Relaxed structures: P4/mmm BaNb7O9(001) on Im-3m W(100)

5 cells of BaNb7O9(001) on 9 of W(100), with [2-10] along [001]; the film is strained by +1.1% and +1.1% in the plane and −0.5% along its normal. The learned potential PET-MAD placed the film on the substrate, for up to three pairs of terminations. DFT then relaxed up to 6 Å on each side of the interface, with the rest of the substrate held and the rest of the film rigid, and the same atoms of each slab alone.

The interface (5 Ba, 35 Nb, 45 O and 72 W atoms), relaxed in r2SCAN+rVV10:
157
Lattice="9.4765 0 0 0 9.4765 0 0 0 38.4" pbc="T T F"
W 1.586 1.579 7.56
W 4.745 1.579 7.56
W 7.904 1.579 7.56
W 1.586 4.738 7.56
W 4.745 4.738 7.56
W 7.904 4.738 7.56
W 1.586 7.897 7.56
W 4.745 7.897 7.56
W 7.904 7.897 7.56
W 0.002 0.001 8.955
W 3.161 0.001 8.955
W 6.32 0.001 8.955
W 0.002 3.159 8.955
W 3.161 3.159 8.955
W 6.32 3.159 8.955
W 0.002 6.318 8.955
W 3.161 6.318 8.955
W 6.32 6.318 8.955
W 1.58 1.579 10.605
W 4.739 1.579 10.605
W 7.898 1.579 10.605
W 1.58 4.738 10.605
W 4.739 4.738 10.605
W 7.898 4.738 10.605
W 1.58 7.897 10.605
W 4.739 7.897 10.605
W 7.898 7.897 10.605
W 0 0 12.149
W 3.159 0 12.149
W 6.318 0 12.149
W 0 3.159 12.149
W 3.159 3.159 12.149
W 6.318 3.159 12.149
W 0 6.318 12.149
W 3.159 6.318 12.149
W 6.318 6.318 12.149
W 1.573 1.569 13.744
W 7.903 1.589 13.744
W 1.567 4.726 13.748
W 4.728 4.739 13.733
W 4.748 7.897 13.733
W 7.91 7.909 13.749
W 4.738 1.579 13.752
W 7.89 4.744 13.754
W 1.586 7.891 13.754
W 6.345 0.021 15.3
W 3.132 3.138 15.299
W 6.298 3.177 15.299
W 9.463 3.16 15.303
W 0 6.317 15.312
W 3.144 6.301 15.279
W 6.333 6.334 15.28
W 0.013 9.475 15.303
W 3.179 9.457 15.299
W 1.593 1.582 16.899
W 4.739 1.579 16.936
W 7.883 1.576 16.9
W 4.635 4.783 16.851
W 7.849 4.765 16.941
W 1.627 7.869 16.941
W 4.842 7.851 16.852
W 1.528 4.666 16.966
W 7.949 7.97 16.967
W 6.018 3.431 18.404
W 3.086 6.111 18.448
W 0.001 6.317 18.421
W 6.392 6.522 18.448
W 3.457 9.207 18.402
W 0.285 0.035 18.465
W 6.506 0.228 18.514
W 2.971 2.93 18.515
W 9.193 3.123 18.465
Nb 1.089 4.529 20.248
Nb 8.391 8.107 20.249
O 7.276 0.435 20.53
O 2.204 2.724 20.53
O 8.724 3.309 20.521
O 5.693 4.328 20.507
O 2.867 5.539 20.509
O 0.001 6.318 20.526
O 6.612 7.098 20.508
O 3.785 8.308 20.509
O 0.756 9.327 20.521
Nb 2.797 0.758 20.596
Nb 6.687 2.402 20.594
Nb 4.738 6.321 20.631
O 4.741 1.579 20.737
Nb 7.562 0.611 22.622
O 0.002 1.58 22.631
Nb 1.918 2.549 22.621
Nb 8.578 3.468 22.565
Nb 5.714 4.392 22.568
O 7.599 5.35 22.601
Nb 2.864 5.398 22.614
Nb 0.002 6.318 22.585
Nb 6.615 7.238 22.614
O 1.881 7.287 22.602
Nb 3.767 8.244 22.57
Nb 0.901 9.168 22.564
Nb 4.74 1.581 22.682
O 3.804 3.498 22.689
O 5.677 9.139 22.691
Nb 2.82 0.632 24.682
O 7.579 0.618 24.717
O 1.9 2.542 24.717
Nb 6.66 2.529 24.681
O 8.544 3.466 24.701
Nb 0.939 4.433 24.661
O 5.701 4.427 24.707
O 2.836 5.384 24.712
O 0.001 6.318 24.706
Nb 4.74 6.318 24.663
O 6.645 7.254 24.712
O 3.779 8.209 24.708
Nb 8.541 8.204 24.661
O 0.936 9.171 24.701
O 4.741 1.58 24.773
Nb 7.585 0.633 26.833
O 0.002 1.579 26.758
Nb 4.739 1.58 26.832
Nb 1.899 2.529 26.833
O 3.792 3.475 26.758
Nb 8.53 3.475 26.832
Nb 5.69 4.424 26.833
Nb 2.844 5.37 26.832
O 7.583 5.37 26.758
Nb 0.004 6.319 26.833
O 1.897 7.265 26.758
Nb 6.635 7.266 26.832
Nb 3.794 8.215 26.833
Nb 0.949 9.161 26.832
O 5.688 9.161 26.758
Nb 2.846 0.636 28.816
Nb 6.637 2.531 28.816
Nb 0.951 4.426 28.816
Nb 4.742 6.322 28.816
Nb 8.532 8.217 28.816
O 7.585 0.635 28.932
O 4.738 1.585 28.932
O 1.899 2.531 28.932
O 8.528 3.481 28.932
O 5.69 4.426 28.932
O 2.842 5.376 28.932
O 0.004 6.321 28.932
O 6.633 7.271 28.932
O 3.795 8.216 28.932
O 0.947 9.167 28.932
Ba 0.005 1.586 30.723
Ba 3.796 3.481 30.723
Ba 7.586 5.377 30.723
Ba 1.9 7.272 30.723
Ba 5.691 9.167 30.723
O 2.838 0.629 30.847
O 6.629 2.524 30.847
O 0.943 4.42 30.847
O 4.733 6.315 30.847
O 8.524 8.21 30.847

The strained slab of P4/mmm BaNb7O9(001) alone (5 Ba, 35 Nb and 45 O atoms), relaxed in r2SCAN+rVV10:
85
Lattice="9.4765 0 0 0 9.4765 0 0 0 24" pbc="T T F"
O 7.587 0.632 6.874
O 4.744 1.578 6.874
O 1.901 2.527 6.874
O 8.535 3.473 6.874
O 5.692 4.422 6.874
O 2.849 5.368 6.874
O 0.006 6.318 6.874
O 6.64 7.264 6.874
O 3.796 8.213 6.874
O 0.954 9.159 6.874
Nb 2.848 0.633 6.981
Nb 6.639 2.528 6.981
Nb 0.953 4.423 6.981
Nb 4.744 6.319 6.981
Nb 8.534 8.214 6.981
Nb 7.591 0.624 8.889
Nb 4.744 1.579 8.889
Nb 1.905 2.519 8.889
Nb 8.534 3.475 8.889
Nb 5.695 4.414 8.889
Nb 2.848 5.37 8.889
Nb 0.009 6.31 8.889
Nb 6.639 7.266 8.889
Nb 3.8 8.205 8.889
Nb 0.953 9.161 8.889
O 0.005 1.579 9.014
O 3.796 3.475 9.014
O 7.587 5.37 9.014
O 1.901 7.265 9.014
O 5.691 9.161 9.014
O 7.585 0.632 11.044
O 4.744 1.579 11.044
O 1.899 2.528 11.044
O 8.535 3.474 11.044
O 5.69 4.423 11.044
O 2.849 5.369 11.044
O 0.004 6.318 11.044
O 6.64 7.265 11.044
O 3.794 8.214 11.044
O 0.954 9.16 11.044
Nb 2.848 0.633 11.059
Nb 6.639 2.528 11.059
Nb 0.953 4.423 11.059
Nb 4.743 6.319 11.059
Nb 8.534 8.214 11.059
O 0.006 1.578 13.079
O 3.797 3.473 13.079
O 7.587 5.369 13.079
O 1.901 7.264 13.079
O 5.692 9.159 13.079
Nb 7.59 0.632 13.154
Nb 4.744 1.579 13.154
Nb 1.904 2.527 13.154
Nb 8.534 3.474 13.154
Nb 5.694 4.423 13.154
Nb 2.848 5.369 13.154
Nb 0.008 6.318 13.154
Nb 6.639 7.264 13.154
Nb 3.799 8.213 13.154
Nb 0.953 9.16 13.154
Nb 2.851 0.634 15.137
Nb 6.642 2.53 15.137
Nb 0.956 4.425 15.137
Nb 4.746 6.32 15.137
Nb 8.537 8.216 15.137
O 7.59 0.634 15.254
O 4.742 1.584 15.253
O 1.904 2.529 15.254
O 8.533 3.479 15.253
O 5.694 4.425 15.254
O 2.847 5.375 15.253
O 0.009 6.32 15.254
O 6.637 7.27 15.253
O 3.799 8.215 15.254
O 0.951 9.165 15.253
Ba 0.01 1.585 17.044
Ba 3.8 3.48 17.044
Ba 7.591 5.375 17.044
Ba 1.905 7.271 17.044
Ba 5.696 9.166 17.044
O 2.842 0.628 17.168
O 6.633 2.523 17.168
O 0.947 4.418 17.168
O 4.738 6.314 17.168
O 8.528 8.209 17.168

The interface (5 Ba, 35 Nb, 45 O and 72 W atoms), relaxed in r2SCAN+rVV10:
157
Lattice="9.4765 0 0 0 9.4765 0 0 0 38.4" pbc="T T F"
W 1.586 1.579 7.377
W 4.745 1.579 7.377
W 7.904 1.579 7.377
W 1.586 4.738 7.377
W 4.745 4.738 7.377
W 7.904 4.738 7.377
W 1.586 7.897 7.377
W 4.745 7.897 7.377
W 7.904 7.897 7.377
W 0.002 0.001 8.772
W 3.161 0.001 8.772
W 6.32 0.001 8.772
W 0.002 3.159 8.772
W 3.161 3.159 8.772
W 6.32 3.159 8.772
W 0.002 6.318 8.772
W 3.161 6.318 8.772
W 6.32 6.318 8.772
W 1.58 1.579 10.423
W 4.739 1.579 10.423
W 7.898 1.579 10.423
W 1.58 4.738 10.423
W 4.739 4.738 10.423
W 7.898 4.738 10.423
W 1.58 7.897 10.423
W 4.739 7.897 10.423
W 7.898 7.897 10.423
W 0 0 11.966
W 3.159 0 11.966
W 6.318 0 11.966
W 0 3.159 11.966
W 3.159 3.159 11.966
W 6.318 3.159 11.966
W 0 6.318 11.966
W 3.159 6.318 11.966
W 6.318 6.318 11.966
W 4.741 1.579 13.549
W 1.573 1.577 13.562
W 7.9 1.575 13.577
W 1.57 4.74 13.55
W 4.741 4.745 13.558
W 7.897 4.746 13.566
W 1.581 7.898 13.565
W 4.739 7.901 13.565
W 7.902 7.906 13.575
W 3.155 0.001 15.114
W 9.447 3.148 15.132
W 3.139 3.168 15.076
W 6.334 3.165 15.085
W 3.162 6.293 15.107
W 6.323 6.342 15.137
W 9.476 6.322 15.108
W 6.325 9.462 15.132
W 0.026 0.001 15.158
W 4.718 1.624 16.63
W 1.548 4.705 16.684
W 4.755 4.776 16.732
W 7.865 4.763 16.741
W 1.662 7.855 16.725
W 4.709 7.86 16.74
W 7.905 1.52 16.781
W 1.546 1.612 16.754
W 7.942 7.953 16.781
W 6.348 3.062 18.023
W 3.234 3.212 18.078
W 0.037 6.326 18.057
W 3.194 0.223 18.197
W 5.939 9.451 18.233
W 9.184 3.217 18.409
W 3.027 5.921 18.374
W 6.473 6.616 18.39
W 0.487 9.268 18.438
O 4.776 0.419 19.812
O 8.868 3.198 20.336
O 3.018 5.165 20.26
O 6.586 6.698 20.372
O 0.694 9.032 20.407
Ba 7.603 0.308 20.798
Ba 1.889 2.136 20.842
Ba 5.671 4.166 20.768
Ba 9.468 5.973 20.802
Ba 3.821 7.786 20.847
O 2.867 0.27 22.495
O 0.001 1.242 22.524
O 6.647 2.179 22.466
O 3.822 3.108 22.479
O 0.983 4.091 22.508
O 7.612 5.01 22.507
O 4.763 5.944 22.524
O 1.887 6.916 22.5
O 8.525 7.866 22.502
O 5.709 8.799 22.507
Nb 4.763 1.196 22.633
Nb 8.574 3.139 22.604
Nb 2.867 5.027 22.607
Nb 6.655 6.888 22.612
Nb 0.926 8.827 22.605
Nb 2.867 0.282 24.582
O 7.597 0.281 24.613
Nb 0.018 1.229 24.596
O 1.916 2.175 24.607
Nb 6.645 2.173 24.571
Nb 3.812 3.118 24.573
Nb 0.965 4.07 24.588
O 5.705 4.066 24.612
Nb 7.601 5.015 24.59
O 0.017 5.966 24.616
Nb 4.749 5.957 24.596
Nb 1.915 6.905 24.583
O 3.807 7.858 24.609
Nb 8.547 7.863 24.589
Nb 5.698 8.818 24.587
O 2.861 0.279 26.686
O 0.014 1.226 26.687
Nb 4.758 1.226 26.652
O 6.652 2.174 26.686
O 3.805 3.122 26.687
Nb 8.549 3.122 26.652
O 0.966 4.07 26.686
Nb 2.863 5.017 26.652
O 7.595 5.017 26.687
O 4.757 5.965 26.686
O 1.909 6.912 26.687
Nb 6.653 6.912 26.652
O 8.547 7.86 26.686
Nb 0.967 8.807 26.652
O 5.7 8.808 26.687
O 7.598 0.279 28.714
O 1.912 2.174 28.714
O 5.703 4.069 28.714
O 0.017 5.965 28.714
O 3.808 7.86 28.714
Nb 2.857 0.279 28.87
Nb 0.024 1.22 28.869
Nb 6.648 2.174 28.87
Nb 3.814 3.115 28.869
Nb 0.962 4.069 28.87
Nb 7.605 5.011 28.869
Nb 4.753 5.965 28.87
Nb 1.919 6.906 28.869
Nb 8.543 7.86 28.87
Nb 5.71 8.801 28.869
Nb 4.759 1.234 30.764
Nb 8.55 3.129 30.764
Nb 2.864 5.024 30.764
Nb 6.654 6.92 30.764
Nb 0.969 8.815 30.764
O 2.858 0.279 30.89
O 0.02 1.23 30.891
O 6.648 2.174 30.89
O 3.811 3.126 30.891
O 0.963 4.069 30.89
O 7.602 5.021 30.891
O 4.753 5.965 30.89
O 1.916 6.916 30.891
O 8.544 7.86 30.89
O 5.706 8.812 30.891

The strained slab of P4/mmm BaNb7O9(001) alone (5 Ba, 35 Nb and 45 O atoms), relaxed in r2SCAN+rVV10:
85
Lattice="9.4765 0 0 0 9.4765 0 0 0 24" pbc="T T F"
O 4.735 1.171 6.812
O 8.525 3.067 6.812
O 2.839 4.962 6.811
O 6.63 6.857 6.812
O 0.944 8.753 6.812
Ba 7.582 0.227 6.973
Ba 1.895 2.123 6.973
Ba 5.686 4.017 6.973
Ba 0 5.913 6.973
Ba 3.791 7.808 6.973
O 2.841 0.225 8.764
Nb 4.737 1.173 8.84
O 9.475 1.173 8.765
O 6.632 2.12 8.764
O 3.789 3.069 8.764
Nb 8.527 3.068 8.84
O 0.946 4.016 8.764
Nb 2.841 4.964 8.84
O 7.58 4.964 8.765
O 4.737 5.911 8.764
O 1.894 6.859 8.765
Nb 6.632 6.859 8.84
O 8.527 7.806 8.764
Nb 0.946 8.754 8.84
O 5.684 8.754 8.765
Nb 2.842 0.225 10.865
O 7.58 0.226 10.894
Nb 9.476 1.173 10.865
O 1.894 2.121 10.894
Nb 6.632 2.121 10.865
Nb 3.79 3.068 10.865
Nb 0.947 4.016 10.865
O 5.685 4.016 10.894
Nb 7.58 4.963 10.865
Nb 4.737 5.911 10.865
O 9.475 5.912 10.894
Nb 1.894 6.859 10.865
O 3.789 7.807 10.894
Nb 8.527 7.807 10.865
Nb 5.685 8.754 10.865
Nb 4.739 1.174 12.932
Nb 8.53 3.069 12.932
Nb 2.844 4.965 12.932
Nb 6.634 6.86 12.932
Nb 0.948 8.755 12.932
O 2.842 0.227 12.966
O 9.472 1.174 12.967
O 6.633 2.122 12.966
O 3.786 3.069 12.967
O 0.947 4.017 12.966
O 7.576 4.965 12.967
O 4.738 5.913 12.966
O 1.89 6.86 12.967
O 8.528 7.808 12.966
O 5.681 8.755 12.967
O 7.579 0.226 14.994
O 1.893 2.122 14.994
O 5.684 4.017 14.994
O 9.475 5.912 14.994
O 3.789 7.808 14.994
Nb 2.838 0.226 15.149
Nb 0.005 1.168 15.149
Nb 6.629 2.122 15.149
Nb 3.795 3.063 15.149
Nb 0.943 4.017 15.149
Nb 7.586 4.958 15.149
Nb 4.734 5.912 15.149
Nb 1.9 6.854 15.149
Nb 8.524 7.808 15.149
Nb 5.691 8.749 15.149
Nb 4.74 1.181 17.044
Nb 8.531 3.077 17.044
Nb 2.845 4.972 17.044
Nb 6.635 6.867 17.044
Nb 0.95 8.763 17.044
O 2.839 0.226 17.169
O 0.001 1.178 17.171
O 6.629 2.122 17.169
O 3.792 3.073 17.171
O 0.944 4.017 17.169
O 7.583 4.969 17.171
O 4.734 5.912 17.169
O 1.897 6.864 17.171
O 8.525 7.808 17.169
O 5.687 8.759 17.171
